Relaxed crystal structures

PdPtRh2Te4 (P-3m1), relaxed in r2SCAN+rVV10:
{"group": "P-3m1", "cell": {"a": 4.12, "c": 11.268}, "sites": [["Pd", "1a", 0, 0, 0], ["Pt", "1b", 0, 0, 0.5], ["Rh", "2c", 0, 0, 0.2514], ["Te", "2d", "1/3", "2/3", 0.1353], ["Te", "2d", "1/3", "2/3", 0.6312]]}

CdZn2CrTe4 (I222), relaxed in r2SCAN+rVV10:
{"group": "I222", "cell": {"a": 5.788, "b": 6.4, "c": 12.936}, "sites": [["Cd", "2a", 0, 0, 0], ["Zn", "4j", 0, 0.5, 0.2414], ["Cr", "2c", 0, 0, 0.5], ["Te", "8k", 0.2295, 0.2489, 0.6328]]}

Zn2InCrTe4 (P-3m1), relaxed in r2SCAN+rVV10:
{"group": "P-3m1", "cell": {"a": 4.198, "c": 14.736}, "sites": [["Cr", "1a", 0, 0, 0], ["In", "1b", 0, 0, 0.5], ["Zn", "2d", "1/3", "2/3", 0.2706], ["Te", "2d", "1/3", "2/3", 0.0939], ["Te", "2d", "1/3", "2/3", 0.6588]]}

Zn2InGaTe4 (Ama2), relaxed in r2SCAN+rVV10:
{"group": "Ama2", "cell": {"a": 11.878, "b": 11.673, "c": 7.025}, "sites": [["In", "4a", 0, 0, 0], ["Zn", "8c", 0.1179, 0.7768, 0.3718], ["Ga", "4b", 0.25, 0.1414, 0.389], ["Te", "8c", 0.0858, 0.767, 0.7445], ["Te", "4b", 0.25, 0.6026, 0.2538], ["Te", "4b", 0.25, 0.9383, 0.2265]]}

CdZn2InTe4 (R3m), relaxed in r2SCAN+rVV10:
{"group": "R3m", "cell": {"a": 4.379, "c": 87.411}, "sites": [["In", "3a", 0, 0, 0], ["In", "3a", 0, 0, 0.6255], ["Cd", "3a", 0, 0, 0.7163], ["Cd", "3a", 0, 0, 0.2535], ["Zn", "3a", 0, 0, 0.426], ["Zn", "3a", 0, 0, 0.1324], ["Zn", "3a", 0, 0, 0.8388], ["Zn", "3a", 0, 0, 0.5452], ["Te", "3a", 0, 0, 0.6843], ["Te", "3a", 0, 0, 0.396], ["Te", "3a", 0, 0, 0.1022], ["Te", "3a", 0, 0, 0.8086], ["Te", "3a", 0, 0, 0.515], ["Te", "3a", 0, 0, 0.2215], ["Te", "3a", 0, 0, 0.9349], ["Te", "3a", 0, 0, 0.3132]]}

CdZn2SnTe4 (R3m), relaxed in r2SCAN+rVV10:
{"group": "R3m", "cell": {"a": 4.401, "c": 88.266}, "sites": [["Sn", "3a", 0, 0, 0], ["Sn", "3a", 0, 0, 0.6234], ["Cd", "3a", 0, 0, 0.7166], ["Cd", "3a", 0, 0, 0.251], ["Zn", "3a", 0, 0, 0.4256], ["Zn", "3a", 0, 0, 0.1314], ["Zn", "3a", 0, 0, 0.8373], ["Zn", "3a", 0, 0, 0.5432], ["Te", "3a", 0, 0, 0.6847], ["Te", "3a", 0, 0, 0.3958], ["Te", "3a", 0, 0, 0.1015], ["Te", "3a", 0, 0, 0.8074], ["Te", "3a", 0, 0, 0.5133], ["Te", "3a", 0, 0, 0.2192], ["Te", "3a", 0, 0, 0.9315], ["Te", "3a", 0, 0, 0.3087]]}

CdZn2InTe4 (R3m), relaxed in r2SCAN:
{"group": "R3m", "cell": {"a": 4.408, "c": 88.036}, "sites": [["In", "3a", 0, 0, 0], ["In", "3a", 0, 0, 0.6253], ["Cd", "3a", 0, 0, 0.7163], ["Cd", "3a", 0, 0, 0.2531], ["Zn", "3a", 0, 0, 0.4258], ["Zn", "3a", 0, 0, 0.1321], ["Zn", "3a", 0, 0, 0.8384], ["Zn", "3a", 0, 0, 0.5447], ["Te", "3a", 0, 0, 0.6843], ["Te", "3a", 0, 0, 0.3958], ["Te", "3a", 0, 0, 0.102], ["Te", "3a", 0, 0, 0.8083], ["Te", "3a", 0, 0, 0.5146], ["Te", "3a", 0, 0, 0.221], ["Te", "3a", 0, 0, 0.9341], ["Te", "3a", 0, 0, 0.3135]]}
